Relaxed structures: P63/mmc VP(10-10) on F-43m CdSe(110)

4 cells of VP(10-10) on 3 of CdSe(110), with [0001] along [001]; the film is strained by +3.3% and −1.4% in the plane and +0.0% along its normal. The learned potential PET-MAD placed the film on the substrate, for up to three pairs of terminations. DFT then relaxed up to 6 Å on each side of the interface, with the rest of the substrate held and the rest of the film rigid, and the same atoms of each slab alone.

The interface (33 Cd, 40 P, 33 Se and 40 V atoms), relaxed in r2SCAN+rVV10:
146
Lattice="0 6.1109 0 -12.9632 0 0 0 0 50.4" pbc="T T F"
Se -10.797 1.693 7.218
Se -6.476 1.693 7.218
Se -2.155 1.693 7.218
Cd -12.958 0.479 7.95
Cd -8.637 0.479 7.95
Cd -4.316 0.479 7.95
Cd -10.798 3.071 9.442
Cd -6.477 3.071 9.442
Cd -2.156 3.071 9.442
Se -12.96 4.598 9.612
Se -8.639 4.598 9.612
Se -4.318 4.598 9.612
Se -10.798 1.574 11.68
Se -6.477 1.574 11.68
Se -2.156 1.574 11.68
Cd -12.958 0.041 11.769
Cd -8.637 0.041 11.769
Cd -4.316 0.041 11.769
Cd -10.803 3.055 13.874
Cd -6.482 3.055 13.874
Cd -2.16 3.055 13.874
Se -8.642 4.583 13.874
Se -4.321 4.583 13.874
Se 0 4.583 13.874
Cd -8.642 0 16.035
Cd -4.321 0 16.035
Cd 0 0 16.035
Se -10.803 1.528 16.035
Se -6.482 1.528 16.035
Se -2.16 1.528 16.035
Cd -10.803 3.055 18.195
Cd -6.482 3.055 18.195
Cd -2.16 3.055 18.195
Se -8.642 4.583 18.195
Se -4.321 4.583 18.195
Se 0 4.583 18.195
Cd -8.642 0 20.356
Cd -4.321 0 20.356
Cd 0 0 20.356
Se -10.803 1.528 20.356
Se -6.482 1.528 20.356
Se -2.16 1.528 20.356
Cd -10.803 3.055 22.517
Cd -6.482 3.055 22.517
Cd -2.16 3.055 22.517
Se -8.642 4.583 22.517
Se -4.321 4.583 22.517
Se 0 4.583 22.517
Cd -8.572 0.097 24.576
Cd -0.071 0.097 24.577
Se -10.803 1.489 24.641
Se -6.421 1.582 24.741
Se -2.221 1.583 24.742
Cd -4.321 6.071 24.689
Se -12.934 4.49 26.578
Se -8.672 4.49 26.578
Cd -10.803 2.967 26.822
Se -4.322 4.619 26.91
Cd -6.488 3.075 26.985
Cd -2.156 3.074 26.986
Cd -12.811 5.962 28.682
Cd -8.794 5.961 28.682
Cd -4.322 0.174 29.014
Se -10.803 1.549 29.079
Se -6.816 1.516 29.129
Se -1.827 1.515 29.13
P -12.485 4.278 30.628
P -9.122 4.278 30.628
P -5.805 4.327 30.614
P -2.84 4.327 30.614
V -10.804 2.752 31.409
V -7.422 2.769 31.409
V -1.222 2.769 31.409
V -10.803 5.737 31.504
V -7.52 5.724 31.576
V -1.125 5.724 31.576
V -4.322 2.788 31.663
V -4.322 5.747 31.758
P -12.463 1.223 32.267
P -9.145 1.223 32.267
P -5.927 1.216 32.382
P -2.717 1.216 32.382
P -10.804 4.248 33.271
P -7.551 4.243 33.311
P -1.094 4.243 33.311
P -4.322 4.238 33.436
V -12.41 2.72 34.139
V -9.197 2.72 34.139
V -12.425 5.789 34.124
V -9.183 5.789 34.124
V -5.965 2.712 34.219
V -2.68 2.712 34.219
V -5.966 5.795 34.217
V -2.679 5.795 34.217
P -10.804 1.197 35.052
P -7.59 1.202 35.074
P -4.322 1.201 35.094
P -1.054 1.202 35.073
P -12.424 4.255 36.007
P -9.184 4.255 36.007
P -5.943 4.255 36.007
P -2.702 4.255 36.007
V -10.804 2.727 36.896
V -7.563 2.727 36.896
V -4.322 2.727 36.896
V -1.081 2.727 36.896
V -10.804 5.783 36.896
V -7.563 5.783 36.896
V -4.322 5.783 36.896
V -1.082 5.783 36.896
P -12.424 1.2 37.785
P -9.184 1.2 37.785
P -5.943 1.2 37.785
P -2.702 1.2 37.785
P -10.805 4.255 38.709
P -7.564 4.255 38.709
P -4.323 4.255 38.709
P -1.082 4.255 38.709
V -12.426 2.748 39.597
V -9.185 2.748 39.597
V -5.944 2.748 39.597
V -2.704 2.748 39.597
V -12.427 5.76 39.597
V -9.186 5.76 39.597
V -5.945 5.76 39.597
V -2.704 5.76 39.597
P -10.804 1.198 40.413
P -7.563 1.198 40.413
P -4.322 1.198 40.413
P -1.082 1.198 40.413
P -12.426 4.255 41.524
P -9.185 4.255 41.524
P -5.945 4.255 41.524
P -2.704 4.255 41.524
V -10.808 2.626 42.189
V -7.567 2.626 42.189
V -4.326 2.626 42.189
V -1.085 2.626 42.189
V -10.809 5.881 42.191
V -7.568 5.881 42.191
V -4.327 5.881 42.191
V -1.086 5.881 42.191
P -12.428 1.2 43.234
P -9.187 1.2 43.234
P -5.947 1.2 43.234
P -2.706 1.2 43.234

The strained slab of P63/mmc VP(10-10) alone (40 P and 40 V atoms), relaxed in r2SCAN+rVV10:
80
Lattice="0 6.1109 0 -12.9632 0 0 0 0 25.92" pbc="T T F"
P -12.423 4.222 6.653
P -9.182 4.222 6.653
P -5.941 4.222 6.653
P -2.7 4.222 6.653
V -10.802 2.769 7.643
V -7.562 2.77 7.642
V -4.321 2.769 7.643
V -1.08 2.769 7.643
V -10.803 5.675 7.643
V -7.561 5.675 7.642
V -4.32 5.675 7.642
V -1.08 5.675 7.643
P -12.422 1.167 8.361
P -9.182 1.167 8.361
P -5.941 1.167 8.361
P -2.7 1.167 8.361
P -10.802 4.222 9.4
P -7.561 4.222 9.4
P -4.32 4.222 9.4
P -1.079 4.222 9.4
V -12.422 2.676 10.253
V -9.181 2.676 10.253
V -5.94 2.676 10.253
V -2.7 2.676 10.253
V -12.422 5.768 10.253
V -9.181 5.768 10.253
V -5.941 5.768 10.253
V -2.7 5.768 10.253
P -10.801 1.167 11.137
P -7.561 1.167 11.137
P -4.32 1.167 11.137
P -1.079 1.167 11.137
P -12.422 4.222 12.073
P -9.181 4.222 12.073
P -5.94 4.222 12.073
P -2.699 4.222 12.073
V -10.801 2.694 12.962
V -7.56 2.694 12.962
V -4.32 2.694 12.962
V -1.079 2.694 12.962
V -10.801 5.75 12.962
V -7.561 5.75 12.962
V -4.32 5.75 12.962
V -1.079 5.75 12.962
P -12.422 1.167 13.851
P -9.181 1.167 13.851
P -5.94 1.167 13.851
P -2.699 1.167 13.851
P -10.802 4.222 14.775
P -7.561 4.222 14.775
P -4.321 4.222 14.775
P -1.08 4.222 14.775
V -12.423 2.715 15.663
V -9.182 2.715 15.663
V -5.942 2.715 15.663
V -2.701 2.715 15.663
V -12.424 5.726 15.663
V -9.183 5.726 15.663
V -5.942 5.726 15.663
V -2.701 5.726 15.663
P -10.801 1.165 16.479
P -7.561 1.165 16.479
P -4.32 1.165 16.479
P -1.079 1.165 16.479
P -12.424 4.222 17.59
P -9.183 4.222 17.59
P -5.942 4.222 17.59
P -2.701 4.222 17.59
V -10.805 2.593 18.255
V -7.564 2.593 18.255
V -4.324 2.593 18.255
V -1.083 2.593 18.255
V -10.806 5.848 18.257
V -7.565 5.848 18.257
V -4.324 5.848 18.257
V -1.084 5.848 18.257
P -12.426 1.167 19.3
P -9.185 1.167 19.3
P -5.944 1.167 19.3
P -2.703 1.167 19.3
